Relaxed crystal structures

LaW2Si2C (P4/mmm), relaxed in r2SCAN:
{"group": "P4/mmm", "cell": {"a": 4.227, "c": 5.497}, "sites": [["La", "1a", 0, 0, 0], ["W", "2e", 0, 0.5, 0.5], ["Si", "2h", 0.5, 0.5, 0.2234], ["C", "1b", 0, 0, 0.5]]}

BaThW4Si4C2 (P4/mmm), relaxed in r2SCAN:
{"group": "P4/mmm", "cell": {"a": 4.234, "c": 11.241}, "sites": [["Ba", "1a", 0, 0, 0], ["Th", "1b", 0, 0, 0.5], ["W", "4i", 0, 0.5, 0.2597], ["Si", "2h", 0.5, 0.5, 0.1235], ["Si", "2h", 0.5, 0.5, 0.3922], ["C", "2g", 0, 0, 0.2683]]}

BaThW4Si4C2 (P4/mmm), relaxed in PBEsol:
{"group": "P4/mmm", "cell": {"a": 4.209, "c": 11.101}, "sites": [["Ba", "1a", 0, 0, 0], ["Th", "1b", 0, 0, 0.5], ["W", "4i", 0, 0.5, 0.2587], ["Si", "2h", 0.5, 0.5, 0.1195], ["Si", "2h", 0.5, 0.5, 0.3921], ["C", "2g", 0, 0, 0.2657]]}

BaLa2W6Si6C3 (P4/mmm), relaxed in r2SCAN:
{"group": "P4/mmm", "cell": {"a": 4.231, "c": 16.884}, "sites": [["Ba", "1a", 0, 0, 0], ["La", "2g", 0, 0, 0.3376], ["W", "4i", 0, 0.5, 0.174], ["W", "2e", 0, 0.5, 0.5], ["Si", "2h", 0.5, 0.5, 0.0836], ["Si", "2h", 0.5, 0.5, 0.2636], ["Si", "2h", 0.5, 0.5, 0.4102], ["C", "2g", 0, 0, 0.1791], ["C", "1b", 0, 0, 0.5]]}

SrThW4Si4C2 (P4/mmm), relaxed in r2SCAN:
{"group": "P4/mmm", "cell": {"a": 4.218, "c": 10.99}, "sites": [["Sr", "1a", 0, 0, 0], ["Th", "1b", 0, 0, 0.5], ["W", "4i", 0, 0.5, 0.2535], ["Si", "2h", 0.5, 0.5, 0.1137], ["Si", "2h", 0.5, 0.5, 0.3901], ["C", "2g", 0, 0, 0.2623]]}

BaThRe4Si4C2 (P4/mmm), relaxed in r2SCAN:
{"group": "P4/mmm", "cell": {"a": 4.178, "c": 11.145}, "sites": [["Ba", "1a", 0, 0, 0], ["Th", "1b", 0, 0, 0.5], ["Re", "4i", 0, 0.5, 0.2637], ["Si", "2h", 0.5, 0.5, 0.1319], ["Si", "2h", 0.5, 0.5, 0.3947], ["C", "2g", 0, 0, 0.2576]]}

BaThTa4Si4C2 (P4/mmm), relaxed in r2SCAN:
{"group": "P4/mmm", "cell": {"a": 4.295, "c": 11.686}, "sites": [["Ba", "1a", 0, 0, 0], ["Th", "1b", 0, 0, 0.5], ["Ta", "4i", 0, 0.5, 0.2579], ["Si", "2h", 0.5, 0.5, 0.1153], ["Si", "2h", 0.5, 0.5, 0.3988], ["C", "2g", 0, 0, 0.2734]]}

BaThNb4Si4C2 (P4/mmm), relaxed in r2SCAN:
{"group": "P4/mmm", "cell": {"a": 4.311, "c": 11.713}, "sites": [["Ba", "1a", 0, 0, 0], ["Th", "1b", 0, 0, 0.5], ["Nb", "4i", 0, 0.5, 0.2574], ["Si", "2h", 0.5, 0.5, 0.1133], ["Si", "2h", 0.5, 0.5, 0.3995], ["C", "2g", 0, 0, 0.2753]]}

BaLa3W8Si8C4 (P4/mmm), relaxed in r2SCAN:
{"group": "P4/mmm", "cell": {"a": 5.987, "c": 11.135}, "sites": [["Ba", "1a", 0, 0, 0], ["La", "1c", 0.5, 0.5, 0], ["La", "1b", 0, 0, 0.5], ["La", "1d", 0.5, 0.5, 0.5], ["W", "8r", 0.2499, 0.2499, 0.2529], ["Si", "4i", 0, 0.5, 0.116], ["Si", "4i", 0, 0.5, 0.3888], ["C", "2g", 0, 0, 0.259], ["C", "2h", 0.5, 0.5, 0.2551]]}

AcW2Si2C (P4/mmm), relaxed in r2SCAN:
{"group": "P4/mmm", "cell": {"a": 4.262, "c": 5.622}, "sites": [["Ac", "1a", 0, 0, 0], ["W", "2e", 0, 0.5, 0.5], ["Si", "2h", 0.5, 0.5, 0.2313], ["C", "1b", 0, 0, 0.5]]}

LaRu2SiC (Cmcm), relaxed in r2SCAN:
{"group": "Cmcm", "cell": {"a": 4.01, "b": 11.13, "c": 7.195}, "sites": [["La", "4c", 0, 0.5528, 0.25], ["Ru", "8f", 0, 0.8356, 0.0589], ["Si", "4c", 0, 0.2729, 0.25], ["C", "4a", 0, 0, 0]]}

BaRu2SiC (Cmcm), relaxed in PBEsol:
{"group": "Cmcm", "cell": {"a": 4.261, "b": 11.004, "c": 7.107}, "sites": [["Ba", "4c", 0, 0.5523, 0.25], ["Ru", "8f", 0, 0.8341, 0.0582], ["Si", "4c", 0, 0.2729, 0.25], ["C", "4a", 0, 0, 0]]}

BaTh2W6Si6C3 (P4/mmm), relaxed in r2SCAN:
{"group": "P4/mmm", "cell": {"a": 4.231, "c": 16.625}, "sites": [["Ba", "1a", 0, 0, 0], ["Th", "2g", 0, 0, 0.3393], ["W", "4i", 0, 0.5, 0.1757], ["W", "2e", 0, 0.5, 0.5], ["Si", "2h", 0.5, 0.5, 0.0834], ["Si", "2h", 0.5, 0.5, 0.2654], ["Si", "2h", 0.5, 0.5, 0.4094], ["C", "2g", 0, 0, 0.1821], ["C", "1b", 0, 0, 0.5]]}

BaTh2W6Si6C3 (Cmmm), relaxed in r2SCAN:
{"group": "Cmmm", "cell": {"a": 5.99, "b": 17.973, "c": 5.481}, "sites": [["Ba", "2a", 0, 0, 0], ["Th", "4i", 0, 0.3339, 0], ["W", "8q", 0.2491, 0.0836, 0.5], ["W", "4f", 0.25, 0.25, 0.5], ["Si", "4l", 0, 0.5, 0.2261], ["Si", "8n", 0, 0.1683, 0.2222], ["C", "2d", 0, 0, 0.5], ["C", "4j", 0, 0.3336, 0.5]]}

BaTh2W6Si6C3 (P4/mmm), relaxed in r2SCAN:
{"group": "P4/mmm", "cell": {"a": 4.171, "c": 17.603}, "sites": [["Ba", "1a", 0, 0, 0], ["Th", "2g", 0, 0, 0.3475], ["W", "4i", 0, 0.5, 0.1911], ["W", "2e", 0, 0.5, 0.5], ["Si", "2h", 0.5, 0.5, 0.1003], ["Si", "2h", 0.5, 0.5, 0.2772], ["Si", "2h", 0.5, 0.5, 0.4141], ["C", "2g", 0, 0, 0.1958], ["C", "1c", 0.5, 0.5, 0]]}
